Relaxed structures from a DFT study of interstitial H near the interface of monoclinic HfO2(001) on amorphous SiO2

They can include metastable forms and reference structures, such as a clean host or a free molecule. Learned potentials proposed many of the starting structures, and made any amorphous part.

A periodic cell (HHf50O178Si39, charge +1), relaxed in r2SCAN:
268
Lattice="11.4649 0 0 0.1224 11.5557 0 0 0 26.6217" pbc="T T T"
O 10.484 1.835 0.103
O 0.526 4.079 0.05
O 2.878 8.642 0.089
O 7.932 8.843 0.115
O 3.44 11.319 0.091
O 1.172 6.731 0.205
O 6.137 4.16 0.303
O 2.774 2.293 0.515
O 9.641 5.296 0.537
O 0.586 9.309 0.511
O 7.445 0.251 0.63
Hf 5.67 11.403 0.682
O 5.462 7.007 0.753
Hf 3.55 6.78 0.937
Hf 9.992 9.017 0.971
Hf 0.774 2.233 1.216
Hf 7.749 4.494 1.234
Hf 9.119 0.787 1.398
Hf 4.714 3.191 1.383
Hf 2.4 10.097 1.545
Hf 0.13 5.583 1.578
Hf 6.822 7.99 1.675
O 1.184 0.312 1.779
O 8.299 2.689 1.809
O 3.602 4.902 1.755
O 5.845 9.725 1.89
O 10.63 7.356 2.006
O 5.468 1.452 2.372
O 10.127 10.692 2.404
O 0.909 3.773 2.544
O 7.746 6.165 2.465
O 3.285 8.354 2.568
O 10.81 1.749 2.744
O 8.611 8.671 2.726
O 6.29 4.026 2.824
O 1.666 6.274 2.831
O 3.852 10.97 2.778
O 3.536 2.853 3.236
O 10.326 5.116 3.238
O 8.14 0.561 3.29
O 1.243 9.736 3.277
O 5.886 7.58 3.5
Hf 0.209 0.001 3.651
Hf 7.137 2.294 3.679
Hf 2.615 4.62 3.693
Hf 9.494 6.969 3.704
Hf 4.831 9.349 3.741
Hf 3.97 1.054 4.025
Hf 10.856 3.353 4.149
Hf 1.77 7.933 4.124
Hf 8.667 10.303 4.091
Hf 6.316 5.689 4.166
O 1.933 0.786 4.418
O 8.851 3.04 4.508
O 4.318 5.391 4.482
O 6.652 10.036 4.454
O 11.225 7.558 4.57
O 5.862 1.311 5.042
O 1.306 3.633 5.107
O 8.218 5.924 5.12
O 10.546 10.547 5.054
O 3.645 8.243 5.163
O 11.145 1.466 5.347
O 4.365 10.72 5.349
O 6.592 3.777 5.391
O 2.059 6.076 5.425
O 8.945 8.383 5.377
O 3.593 2.043 5.917
O 1.362 8.973 5.931
O 8.279 11.297 5.936
O 10.495 4.379 5.97
O 5.957 6.586 6.061
Hf 1.59 1.736 6.283
Hf 8.477 4.052 6.34
Hf 10.849 8.619 6.337
Hf 6.278 10.966 6.282
Hf 3.929 6.355 6.371
Hf 9.902 0.415 6.708
Hf 5.317 2.747 6.714
Hf 3.106 9.65 6.739
Hf 0.77 5.062 6.779
Hf 7.706 7.337 6.776
O 8.967 2.234 7.137
O 6.713 9.118 7.091
O 2.141 11.445 7.059
O 4.358 4.527 7.15
O 11.312 6.854 7.24
O 6.21 1.048 7.665
O 1.65 3.356 7.724
O 10.883 10.275 7.657
O 8.579 5.651 7.776
O 4.004 7.954 7.774
O 4.781 10.522 7.93
O 0.099 1.29 7.964
O 7.014 3.627 7.998
O 9.349 8.195 8.039
O 2.443 5.92 8.053
O 8.833 0.085 8.538
O 2.009 9.294 8.527
O 4.275 2.424 8.565
O 11.153 4.711 8.636
O 6.67 7.031 8.691
Hf 7.907 1.872 8.9
Hf 5.69 8.806 8.912
Hf 1.081 11.105 8.877
Hf 3.316 4.204 8.968
Hf 10.225 6.515 9.066
Hf 4.705 0.586 9.276
Hf 0.138 2.896 9.365
Hf 7.103 5.199 9.43
Hf 2.49 7.544 9.441
Hf 9.39 9.83 9.354
O 2.702 0.234 9.705
O 7.401 9.55 9.718
O 9.629 2.444 9.875
O 5.092 4.883 9.862
O 0.529 7.113 9.924
O 11.269 10.115 10.224
O 6.58 0.835 10.261
O 2.022 3.129 10.32
O 8.96 5.378 10.412
O 4.441 7.738 10.401
O 7.323 3.288 10.542
O 5.15 10.226 10.497
O 0.446 0.988 10.564
O 2.826 5.578 10.652
O 9.68 7.92 10.74
O 4.296 1.558 11.106
O 2.149 8.823 11.147
O 8.976 10.939 11.162
O 11.252 3.859 11.273
Hf 2.289 1.28 11.481
O 6.708 6.092 11.534
Hf 9.204 3.625 11.598
Hf 4.716 5.86 11.646
Hf 7.063 10.46 11.598
Hf 0.102 8.239 11.712
Hf 6.126 2.183 11.801
Hf 3.949 9.325 11.838
Hf 10.751 11.519 11.857
Hf 1.534 4.597 12.056
Hf 8.399 7.023 12.377
O 7.457 8.737 12.354
O 2.939 11.051 12.361
O 4.992 3.849 12.492
O 1.467 6.867 12.574
O 11.033 9.826 12.735
O 9.629 1.631 12.817
O 7.19 0.648 12.891
O 2.533 2.887 12.854
O 4.046 7.658 13.004
O 7.599 3.053 13.05
O 9.338 4.933 13.102
O 5.391 10.509 13.081
H 2.374 10.724 13.096
O 0.705 0.708 13.194
O 10.481 7.066 13.167
O 3.268 5.373 13.317
O 4.794 1.612 13.606
Si 3.986 3.104 13.565
Si 2.714 6.878 13.6
Si 8.235 1.686 13.661
O 0.463 4.785 13.678
Si 10.568 5.586 13.955
Si 5.016 0.063 14.245
O 1.561 9.994 14.309
O 8.079 6.945 14.355
Si 0.741 11.443 14.58
O 2.295 7.518 15.029
O 3.825 11.178 15.042
O 3.847 3.485 15.082
O 10.696 11.12 15.081
O 8.17 1.656 15.281
O 6.106 0.215 15.41
Si 1.594 8.891 15.537
O 8.924 9.158 15.519
O 10.385 5.401 15.552
O 1.444 0.51 15.837
Si 8.216 7.695 15.762
O 11.506 8.731 15.919
Si 10.294 9.828 16.012
Si 6.859 1.372 16.251
Si 2.874 11.216 16.342
O 5.972 2.732 16.424
O 6.753 7.864 16.401
Si 4.592 3.6 16.502
O 4.772 5.185 16.739
O 2.44 9.675 16.686
O 9.048 6.965 16.975
Si 10.255 5.898 17.087
O 0.169 6.611 17.549
O 10.183 10.348 17.514
O 3.451 0.387 17.582
O 3.533 3.03 17.568
O 7.183 0.787 17.717
O 4.57 7.728 17.656
Si 6.087 8.322 17.788
Si 4.207 6.162 17.916
O 6.335 9.906 17.874
O 2.626 6.009 18.102
O 10.008 4.744 18.236
Si 3.093 1.742 18.422
O 1.517 1.725 18.726
Si 7.019 11.09 18.74
Si 1.215 6.406 18.761
Si 10.051 10.613 19.093
O 4.993 5.653 19.232
O 6.666 7.687 19.177
O 10.742 0.402 19.447
O 8.457 10.719 19.41
O 1.358 7.764 19.605
O 3.994 1.773 19.74
Si 10.717 4.423 19.698
O 0.66 5.226 19.716
Si 0.382 1.498 19.868
O 10.753 9.405 19.915
O 5.914 11.378 19.878
O 11.021 2.87 19.981
Si 6.151 6.424 20.049
O 7.394 5.45 20.329
Si 0.74 8.948 20.491
O 1.816 10.171 20.46
Si 4.824 0.799 20.721
O 9.812 4.895 20.954
O 1.168 1.037 21.231
O 5.875 1.699 21.54
O 5.463 6.814 21.474
O 3.669 0.023 21.589
Si 8.338 5.024 21.572
Si 2.186 11.271 21.609
O 5.234 4.183 21.98
O 0.563 8.491 22.04
O 7.768 3.6 22.166
Si 6.268 3.001 22.388
Si 5.032 5.689 22.558
O 8.291 6.198 22.713
O 1.699 10.626 23.039
O 3.537 5.811 23.093
Si 0.742 9.334 23.409
O 6.069 2.488 23.922
O 5.989 5.82 23.858
Si 7.377 6.597 24.008
O 10.764 9.794 23.955
O 10.123 0.69 24.326
O 7.095 8.16 24.27
O 11.23 2.978 24.412
O 1.695 4.684 24.359
O 8.268 10.408 24.501
O 3.531 1.425 24.588
Si 3.209 5.17 24.553
O 1.334 8.4 24.59
O 10.691 5.492 24.758
Si 9.799 10.756 24.8
Si 4.806 2.43 24.906
O 4.125 3.884 24.944
Si 0.32 4.354 25.06
Si 11.084 1.605 25.201
O 8.123 6.018 25.335
Si 7.262 9.411 25.299
O 1.12 1.066 25.673
O 3.447 6.224 25.699
O 5.929 10.197 25.722
Si 9.673 6.208 25.783
Si 2.754 1.089 25.974
O 10.13 7.718 26.009
Si 1.379 8.214 26.188
O 5.21 1.824 26.378
O 9.967 10.763 26.422

A periodic cell (HHf50O178Si39, charge -1), relaxed in r2SCAN:
268
Lattice="11.4649 0 0 0.1224 11.5557 0 0 0 26.6217" pbc="T T T"
O 0.54 4.064 0.048
O 10.502 1.817 0.1
O 2.884 8.626 0.082
O 7.943 8.818 0.109
O 3.457 11.302 0.081
O 1.173 6.717 0.19
O 6.164 4.148 0.298
O 2.785 2.277 0.506
O 9.653 5.281 0.523
O 0.593 9.295 0.504
O 7.458 0.229 0.626
Hf 5.681 11.386 0.698
O 5.457 6.997 0.758
Hf 3.545 6.764 0.956
Hf 10.001 9.001 0.976
Hf 0.788 2.215 1.221
Hf 7.77 4.473 1.24
Hf 9.131 0.768 1.403
Hf 4.739 3.177 1.388
Hf 2.415 10.081 1.547
Hf 0.143 5.568 1.582
O 3.619 4.878 1.741
Hf 6.83 7.966 1.68
O 1.199 0.296 1.767
O 8.319 2.668 1.799
O 5.867 9.707 1.886
O 10.639 7.337 1.992
O 5.485 1.428 2.36
O 10.141 10.67 2.394
O 0.925 3.755 2.539
O 7.759 6.146 2.458
O 3.301 8.34 2.559
O 10.823 1.73 2.734
O 8.623 8.652 2.719
O 6.306 4.002 2.818
O 1.696 6.259 2.806
O 3.874 10.953 2.764
O 3.56 2.839 3.229
O 10.344 5.102 3.228
O 8.158 0.544 3.287
O 1.261 9.722 3.269
O 5.903 7.564 3.498
Hf 7.155 2.278 3.692
Hf 2.63 4.603 3.699
Hf 9.506 6.956 3.712
Hf 4.848 9.336 3.749
Hf 0.345 11.544 3.656
Hf 3.986 1.037 4.032
Hf 1.786 7.917 4.132
Hf 8.677 10.283 4.103
Hf 10.871 3.336 4.158
Hf 6.332 5.669 4.179
O 1.949 0.771 4.398
O 6.664 10.019 4.449
O 8.866 3.029 4.493
O 4.334 5.374 4.466
O 11.24 7.547 4.551
O 5.881 1.297 5.032
O 10.563 10.534 5.043
O 1.326 3.619 5.095
O 8.239 5.911 5.112
O 3.663 8.233 5.152
O 11.162 1.451 5.327
O 4.384 10.711 5.341
O 6.614 3.762 5.383
O 2.077 6.061 5.407
O 8.962 8.37 5.365
O 3.609 2.022 5.903
O 1.376 8.949 5.919
O 8.292 11.268 5.932
O 10.512 4.352 5.961
O 5.971 6.562 6.054
Hf 1.602 1.716 6.29
Hf 10.861 8.599 6.346
Hf 6.288 10.941 6.305
Hf 8.491 4.033 6.355
Hf 3.939 6.332 6.383
Hf 9.918 0.397 6.718
Hf 5.331 2.727 6.725
Hf 3.122 9.634 6.749
Hf 0.789 5.039 6.794
Hf 7.717 7.325 6.795
O 2.151 11.426 7.033
O 8.968 2.208 7.112
O 4.378 4.509 7.134
O 6.722 9.097 7.084
O 11.319 6.827 7.209
O 10.898 10.253 7.646
O 6.223 1.024 7.656
O 1.671 3.325 7.707
O 8.593 5.625 7.766
O 4.021 7.932 7.755
O 0.111 1.272 7.93
O 4.793 10.498 7.929
O 7.028 3.605 7.996
O 2.461 5.891 8.037
O 9.366 8.175 8.02
O 8.855 0.069 8.528
O 4.294 2.41 8.541
O 2.029 9.279 8.504
O 11.176 4.685 8.618
O 6.694 7.015 8.683
Hf 7.922 1.854 8.912
Hf 5.688 8.787 8.945
Hf 1.097 11.095 8.885
Hf 3.336 4.185 8.991
Hf 10.238 6.488 9.065
Hf 4.704 0.58 9.308
Hf 0.176 2.866 9.38
Hf 9.406 9.811 9.375
Hf 7.111 5.182 9.456
Hf 2.515 7.536 9.456
O 2.713 0.226 9.67
O 7.414 9.526 9.709
O 9.644 2.452 9.837
O 5.109 4.867 9.86
O 0.544 7.082 9.873
O 11.297 10.077 10.216
O 6.611 0.82 10.255
O 2.037 3.147 10.306
O 8.981 5.361 10.411
O 4.458 7.712 10.366
O 0.446 0.95 10.505
O 7.345 3.27 10.543
O 5.17 10.219 10.502
O 2.855 5.571 10.641
O 9.692 7.893 10.698
O 4.33 1.598 11.083
O 2.139 8.809 11.104
O 9.005 10.91 11.151
O 11.269 3.84 11.266
O 6.723 6.079 11.518
Hf 2.276 1.179 11.565
Hf 9.233 3.58 11.607
Hf 7.091 10.44 11.609
Hf 4.712 5.897 11.655
Hf 0.119 8.215 11.681
Hf 6.14 2.166 11.806
Hf 3.89 9.458 11.883
Hf 10.818 11.465 11.898
Hf 1.567 4.572 12.057
O 7.526 8.717 12.343
O 3.079 11.121 12.336
Hf 8.426 6.993 12.367
O 5.015 3.845 12.503
O 1.463 6.821 12.5
O 11.017 9.736 12.728
O 9.639 1.625 12.758
O 7.228 0.634 12.88
O 2.562 2.878 12.855
O 0.762 0.702 13.037
O 4.036 7.684 12.951
O 7.619 3.037 13.057
O 9.357 4.893 13.106
O 10.486 7.023 13.134
O 5.479 10.472 13.103
O 3.276 5.418 13.313
Si 2.695 6.931 13.55
O 4.806 1.571 13.615
Si 4.016 3.066 13.555
Si 8.273 1.669 13.651
O 0.487 4.764 13.674
Si 10.593 5.559 13.939
Si 5.031 0.011 14.258
O 8.085 6.923 14.346
O 1.464 10.294 14.439
Si 0.514 0.388 14.713
H 11.39 1.75 14.908
O 2.216 7.675 14.893
O 10.618 11.159 15.026
O 3.9 3.502 15.06
O 3.919 11.048 15.108
O 8.208 1.659 15.273
O 6.158 0.207 15.39
Si 1.497 9.057 15.442
O 10.409 5.408 15.541
O 8.864 9.175 15.511
Si 8.211 7.696 15.741
O 11.43 8.717 15.847
Si 10.27 9.862 15.921
O 1.595 0.634 15.973
Si 6.901 1.356 16.231
Si 2.887 11.143 16.344
O 6.013 2.715 16.426
O 6.741 7.823 16.39
Si 4.62 3.558 16.49
O 2.368 9.636 16.716
O 4.796 5.138 16.781
O 9.04 6.961 16.961
Si 10.259 5.911 17.064
O 3.556 2.94 17.521
O 10.181 10.343 17.462
O 3.523 0.259 17.627
O 0.157 6.631 17.561
O 7.21 0.764 17.706
O 4.57 7.696 17.663
Si 6.086 8.294 17.771
Si 4.202 6.132 17.919
O 6.348 9.875 17.873
O 2.62 5.972 18.085
O 10.013 4.743 18.213
Si 3.131 1.644 18.375
O 1.561 1.67 18.727
Si 1.219 6.398 18.746
Si 7.045 11.064 18.719
Si 10.073 10.588 19.032
O 6.666 7.659 19.168
O 4.959 5.646 19.267
O 10.757 0.374 19.432
O 8.482 10.686 19.392
O 1.397 7.733 19.623
O 4.026 1.749 19.711
Si 10.726 4.401 19.661
O 0.66 5.217 19.705
Si 0.405 1.468 19.835
O 11.046 2.849 19.936
O 10.781 9.38 19.865
O 5.958 11.356 19.882
Si 6.145 6.408 20.045
O 7.383 5.421 20.318
Si 0.756 8.934 20.464
O 1.835 10.154 20.45
Si 4.843 0.778 20.692
O 9.81 4.852 20.927
O 1.167 1.017 21.224
O 5.877 1.682 21.537
Si 8.342 4.999 21.549
O 5.487 6.804 21.486
O 3.684 0.008 21.569
Si 2.199 11.261 21.59
O 5.237 4.168 21.986
O 0.562 8.493 22.023
O 7.771 3.582 22.16
Si 6.271 2.982 22.381
Si 5.047 5.676 22.561
O 8.302 6.18 22.687
O 1.72 10.614 23.026
O 3.554 5.806 23.102
Si 0.754 9.328 23.393
O 6.082 2.472 23.919
O 6.01 5.803 23.858
O 10.777 9.792 23.943
Si 7.398 6.585 23.99
O 10.128 0.68 24.326
O 7.111 8.146 24.258
O 11.243 2.963 24.412
O 1.716 4.659 24.357
O 8.28 10.389 24.497
O 3.546 1.415 24.585
Si 3.226 5.159 24.561
O 1.341 8.393 24.579
O 10.716 5.481 24.751
Si 9.81 10.742 24.798
Si 4.822 2.416 24.907
O 4.147 3.873 24.941
Si 0.339 4.338 25.061
Si 11.098 1.588 25.2
O 8.151 6.005 25.309
Si 7.272 9.394 25.299
O 1.135 1.042 25.655
O 3.453 6.211 25.706
O 5.942 10.181 25.721
Si 9.695 6.197 25.774
Si 2.767 1.073 25.97
O 10.144 7.709 25.994
Si 1.384 8.202 26.18
O 5.227 1.813 26.376
O 9.978 10.745 26.416

A periodic cell (HHf50O178Si39, net moment 1 μB), relaxed in r2SCAN:
268
Lattice="11.4649 0 0 0.1224 11.5557 0 0 0 26.6217" pbc="T T T"
O 0.551 4.1 0.045
O 10.489 1.863 0.098
O 2.883 8.657 0.1
O 7.945 8.857 0.112
O 3.45 11.332 0.087
O 1.165 6.755 0.2
O 6.144 4.171 0.285
O 2.778 2.308 0.507
O 9.672 5.312 0.548
O 0.592 9.337 0.515
O 7.455 0.278 0.603
Hf 5.684 11.42 0.663
O 5.451 7.023 0.782
Hf 3.536 6.796 0.977
Hf 9.999 9.043 0.979
Hf 0.779 2.257 1.219
Hf 7.751 4.522 1.22
Hf 9.121 0.816 1.394
Hf 4.723 3.206 1.371
Hf 0.14 5.605 1.584
Hf 2.41 10.12 1.553
O 3.606 4.904 1.748
Hf 6.823 8.016 1.676
O 1.195 0.34 1.777
O 8.309 2.721 1.793
O 5.85 9.756 1.881
O 10.641 7.383 2.004
O 5.475 1.469 2.349
O 10.131 10.72 2.396
O 0.916 3.798 2.54
O 7.755 6.192 2.452
O 3.295 8.386 2.574
O 10.815 1.774 2.739
O 8.617 8.699 2.72
O 6.298 4.053 2.807
O 1.7 6.306 2.806
O 3.855 10.992 2.784
O 3.548 2.876 3.233
O 10.344 5.15 3.243
O 8.141 0.591 3.272
O 1.244 9.763 3.271
O 5.907 7.62 3.505
Hf 0.215 0.031 3.655
Hf 7.143 2.327 3.673
Hf 2.626 4.644 3.693
Hf 9.501 7.003 3.71
Hf 4.842 9.383 3.75
Hf 3.975 1.08 4.026
Hf 1.777 7.963 4.13
Hf 8.67 10.336 4.092
Hf 10.863 3.381 4.153
Hf 6.325 5.717 4.163
O 1.938 0.806 4.416
O 6.657 10.078 4.447
O 8.855 3.066 4.499
O 4.325 5.438 4.453
O 11.232 7.591 4.567
O 5.868 1.349 5.026
O 10.551 10.582 5.048
O 1.313 3.664 5.095
O 8.226 5.962 5.111
O 3.65 8.282 5.156
O 11.153 1.499 5.346
O 6.599 3.813 5.372
O 2.063 6.109 5.402
O 8.953 8.426 5.367
O 4.377 10.755 5.356
O 3.597 2.063 5.906
O 1.367 9.015 5.921
O 8.283 11.343 5.917
O 10.498 4.411 5.958
O 5.96 6.613 6.051
Hf 1.597 1.764 6.289
Hf 8.479 4.081 6.338
Hf 10.852 8.66 6.343
Hf 6.284 11.005 6.293
Hf 3.929 6.392 6.364
Hf 9.902 0.449 6.717
Hf 5.318 2.78 6.708
Hf 3.109 9.688 6.746
Hf 0.774 5.091 6.776
Hf 7.701 7.387 6.778
O 8.979 2.273 7.138
O 4.334 4.546 7.095
O 6.715 9.169 7.084
O 2.16 11.49 7.077
O 11.323 6.89 7.23
O 6.208 1.082 7.655
O 1.65 3.381 7.697
O 10.884 10.312 7.655
O 8.581 5.686 7.763
O 4.004 7.993 7.752
O 0.1 1.31 7.969
O 7.015 3.66 7.974
O 2.441 5.958 8.018
O 9.354 8.231 8.024
O 4.782 10.559 7.953
O 8.809 0.112 8.514
O 2 9.332 8.511
O 4.282 2.466 8.552
O 11.157 4.731 8.619
O 6.683 7.098 8.659
Hf 7.891 1.908 8.91
Hf 5.677 8.864 8.934
Hf 1.099 11.15 8.908
Hf 3.314 4.245 8.951
Hf 10.241 6.548 9.058
Hf 4.703 0.635 9.309
Hf 0.143 2.908 9.368
Hf 7.124 5.256 9.398
Hf 2.486 7.586 9.429
Hf 9.386 9.871 9.359
O 2.713 0.243 9.747
O 5.102 5.01 9.742
O 7.394 9.572 9.732
O 9.614 2.444 9.886
O 0.54 7.113 9.92
O 11.266 10.155 10.218
O 6.575 0.91 10.261
O 2.004 3.207 10.278
O 8.984 5.413 10.405
O 4.416 7.827 10.354
O 7.309 3.374 10.528
O 0.473 1.029 10.592
O 2.841 5.636 10.598
O 5.153 10.287 10.563
O 9.719 7.948 10.701
O 4.298 1.659 11.094
O 2.094 8.871 11.121
O 8.97 11.001 11.13
O 11.213 3.872 11.243
O 6.739 6.236 11.431
Hf 4.748 6.012 11.523
Hf 2.339 1.232 11.606
Hf 9.174 3.649 11.584
Hf 7.068 10.473 11.623
Hf 0.124 8.274 11.71
Hf 6.072 2.283 11.819
Hf 1.492 4.617 11.945
Hf 3.85 9.466 11.907
Hf 10.754 11.552 11.859
O 5.057 4.099 12.338
Hf 8.456 7.052 12.347
O 7.699 8.823 12.372
O 1.478 6.833 12.523
O 3.168 11.188 12.467
O 10.994 9.845 12.74
O 9.611 1.575 12.85
O 2.551 3.009 12.808
O 7.093 0.664 12.876
O 7.634 3.058 13.039
O 3.984 7.636 12.965
O 9.346 4.947 13.094
O 10.513 7.063 13.137
O 0.78 0.576 13.157
O 3.273 5.313 13.24
O 5.511 10.083 13.2
Si 3.94 3.619 13.501
Si 8.189 1.652 13.638
O 4.872 2.162 13.6
O 0.477 4.769 13.632
Si 2.703 6.818 13.567
Si 10.598 5.581 13.927
H 4.521 1.297 13.974
O 1.658 9.591 14.212
O 8.092 6.964 14.331
Si 1.015 11.131 14.421
Si 5.147 10.918 14.538
O 3.929 3.881 15.08
O 2.26 7.21 15.07
O 11.022 10.972 15.161
O 8.123 1.565 15.257
O 1.949 0.158 15.533
O 10.424 5.414 15.531
Si 1.483 8.57 15.497
O 8.904 9.214 15.5
O 4.186 10.064 15.526
O 6.351 11.459 15.458
Si 8.223 7.728 15.726
O 11.364 8.43 15.725
Si 10.367 9.71 15.96
Si 6.842 1.187 16.223
O 5.858 2.473 16.353
O 6.76 7.878 16.377
Si 2.975 10.678 16.42
Si 4.54 3.42 16.486
O 2.106 9.345 16.789
O 9.057 6.989 16.94
Si 10.255 5.911 17.058
O 3.359 2.606 17.224
O 4.868 4.834 17.185
O 10.31 10.139 17.502
O 0.164 6.599 17.588
O 4.577 7.525 17.609
O 7.194 0.674 17.717
O 3.506 11.516 17.681
Si 6.04 8.237 17.762
O 6.181 9.833 17.919
O 2.596 5.867 18.129
Si 4.19 6.007 18.07
O 9.975 4.739 18.189
Si 3.004 1.438 18.265
O 1.431 1.465 18.605
Si 6.989 10.979 18.728
Si 1.203 6.324 18.79
Si 10.04 10.444 19.053
O 6.645 7.64 19.161
O 8.433 10.502 19.314
O 10.634 0.28 19.445
O 3.951 1.669 19.544
O 4.83 5.762 19.526
Si 10.67 4.345 19.635
O 0.613 5.141 19.718
O 1.393 7.655 19.672
Si 0.306 1.374 19.773
O 10.984 2.777 19.821
O 10.745 9.274 19.932
O 5.965 11.362 19.918
Si 6.135 6.47 20.149
O 7.363 5.453 20.35
O 1.793 10.107 20.437
Si 0.743 8.861 20.505
Si 4.777 0.794 20.624
O 9.77 4.774 20.914
O 1.104 0.984 21.154
O 5.731 1.793 21.44
O 3.624 0.03 21.506
Si 8.317 4.97 21.563
O 5.594 6.916 21.622
Si 2.149 11.245 21.552
O 5.225 4.268 22.017
O 7.725 3.55 22.133
O 0.573 8.452 22.067
Si 6.202 3.019 22.35
Si 5.066 5.76 22.635
O 8.309 6.121 22.735
O 1.693 10.626 23.002
O 3.562 5.904 23.14
Si 0.746 9.338 23.408
O 6.024 2.452 23.866
O 6.011 5.818 23.948
O 10.769 9.811 23.944
Si 7.413 6.581 24.029
O 10.13 0.71 24.322
O 1.705 4.71 24.338
O 7.157 8.155 24.259
O 11.248 2.995 24.41
O 8.279 10.424 24.493
O 3.506 1.435 24.578
Si 3.215 5.199 24.568
O 1.348 8.431 24.601
O 10.709 5.511 24.761
Si 9.808 10.774 24.796
Si 4.786 2.433 24.882
O 4.126 3.896 24.913
Si 0.339 4.372 25.058
Si 11.09 1.622 25.201
Si 7.283 9.414 25.29
O 8.153 6.021 25.366
O 1.118 1.068 25.673
O 3.444 6.218 25.743
O 5.944 10.194 25.707
Si 9.705 6.228 25.799
Si 2.751 1.099 25.976
O 10.146 7.743 26.006
Si 1.383 8.239 26.198
O 5.208 1.838 26.351
O 9.977 10.782 26.415
